Relaxed structures from a DFT study of gaseous Ge(NHMe)4; name: tetrakis(methylamino)germane

They can include metastable forms and fragments. An ion may have rearranged or come apart. Learned potentials proposed many of the starting structures.

The neutral form of Ge(NHMe)4 (4 C, 1 Ge, 16 H and 4 N atoms, singlet), relaxed in ωB97X-D3(BJ):
25
pbc="F F F"
Ge -0.348 0.055 0.112
C -1.912 2.428 0.019
N -1.906 0.978 -0.145
H -1.375 2.692 0.942
H -2.942 2.808 0.118
H -1.427 2.976 -0.812
H -2.404 0.683 -0.973
C 1.125 0.362 -2.306
N 1.148 0.467 -0.854
H 0.6 1.196 -2.81
H 2.148 0.311 -2.715
H 0.61 -0.568 -2.592
H 1.631 1.29 -0.523
C 0.232 -2.699 -0.357
N -0.776 -1.646 -0.402
H -0.037 -3.532 -1.029
H 0.398 -3.119 0.653
H 1.194 -2.293 -0.705
H -1.68 -1.956 -0.076
C 1.307 -0.21 2.423
N 0.14 0.434 1.833
H 1.126 -1.251 2.754
H 1.675 0.36 3.294
H 2.12 -0.239 1.683
H -0.646 0.472 2.467

The cation of Ge(NHMe)4 (4 C, 1 Ge, 16 H and 4 N atoms, charge +1, doublet), relaxed in ωB97X-D3(BJ):
25
pbc="F F F"
Ge 0.45 0.27 0.266
C -2.394 0.587 0.2
N -1.084 0.953 -0.34
H -2.367 -0.446 0.579
H -3.157 0.626 -0.593
H -2.722 1.239 1.026
H -1.034 1.886 -0.722
C 1.794 0.559 -2.266
N 1.841 0.586 -0.807
H 2.322 1.429 -2.687
H 2.25 -0.355 -2.685
H 0.75 0.613 -2.606
H 2.759 0.686 -0.401
C -0.46 -2.145 -1.367
N 0.119 -1.65 -0.158
H -1.092 -3.026 -1.157
H 0.349 -2.498 -2.039
H -1.035 -1.353 -1.865
H 0.562 -2.361 0.426
C 0.048 0.908 3.027
N 0.826 0.193 2.009
H 0.442 1.917 3.233
H 0.038 0.336 3.966
H -0.993 1.012 2.694
H 1.789 0.034 2.268

The neutral form of Ge(NHMe)3 (3 C, 1 Ge, 12 H and 3 N atoms, doublet), relaxed in ωB97X-D3(BJ):
19
pbc="F F F"
Ge -0.136 -0.082 -0.646
C -1.164 1.862 1.229
N -0.034 1.045 0.813
H -2.091 1.27 1.165
H -1.315 2.773 0.619
H -1.053 2.174 2.282
H 0.854 1.525 0.879
C 2.276 0.447 -2.148
N 1.619 -0.373 -1.14
H 2.029 0.171 -3.19
H 1.986 1.501 -2.013
H 3.373 0.398 -2.037
H 1.847 -1.356 -1.216
C -1.444 -1.813 1.265
N -0.734 -1.713 -0.005
H -2.506 -1.503 1.216
H -0.942 -1.177 2.008
H -1.417 -2.852 1.638
H -1.149 -2.298 -0.718

The cation of Ge(NHMe)3 (3 C, 1 Ge, 12 H and 3 N atoms, charge +1, singlet), relaxed in ωB97X-D3(BJ):
19
pbc="F F F"
Ge 0.046 0.087 0.024
C -0.172 -0.745 2.755
N -0.695 0.005 1.605
H 0.597 -1.456 2.423
H 0.27 -0.072 3.505
H -0.98 -1.326 3.221
H -1.509 0.574 1.789
C 2.261 -0.801 -1.558
N 1.598 -0.667 -0.254
H 2.638 -1.827 -1.681
H 3.097 -0.093 -1.659
H 1.541 -0.616 -2.367
H 2.138 -0.97 0.543
C -2.162 1.405 -1.237
N -0.799 0.862 -1.295
H -2.154 2.505 -1.198
H -2.681 1.025 -0.346
H -2.734 1.078 -2.116
H -0.298 1.033 -2.155

The anion of Ge(NHMe)3 (3 C, 1 Ge, 12 H and 3 N atoms, charge -1, singlet), relaxed in ωB97X-D3(BJ):
19
pbc="F F F"
Ge -0.56 -0.286 -1.053
C -1.723 1.753 0.631
N -0.471 1.283 0.08
H -2.466 1.843 -0.183
H -1.635 2.759 1.094
H -2.184 1.086 1.397
H 0.22 1.144 0.811
C 2.1 0.401 -1.912
N 1.375 -0.484 -1.018
H 1.84 0.295 -2.992
H 1.879 1.447 -1.639
H 3.199 0.268 -1.828
H 1.575 -1.452 -1.252
C -0.271 -1.603 1.567
N -0.806 -1.73 0.224
H -0.786 -0.851 2.207
H 0.784 -1.292 1.498
H -0.292 -2.565 2.122
H -1.778 -2.015 0.247
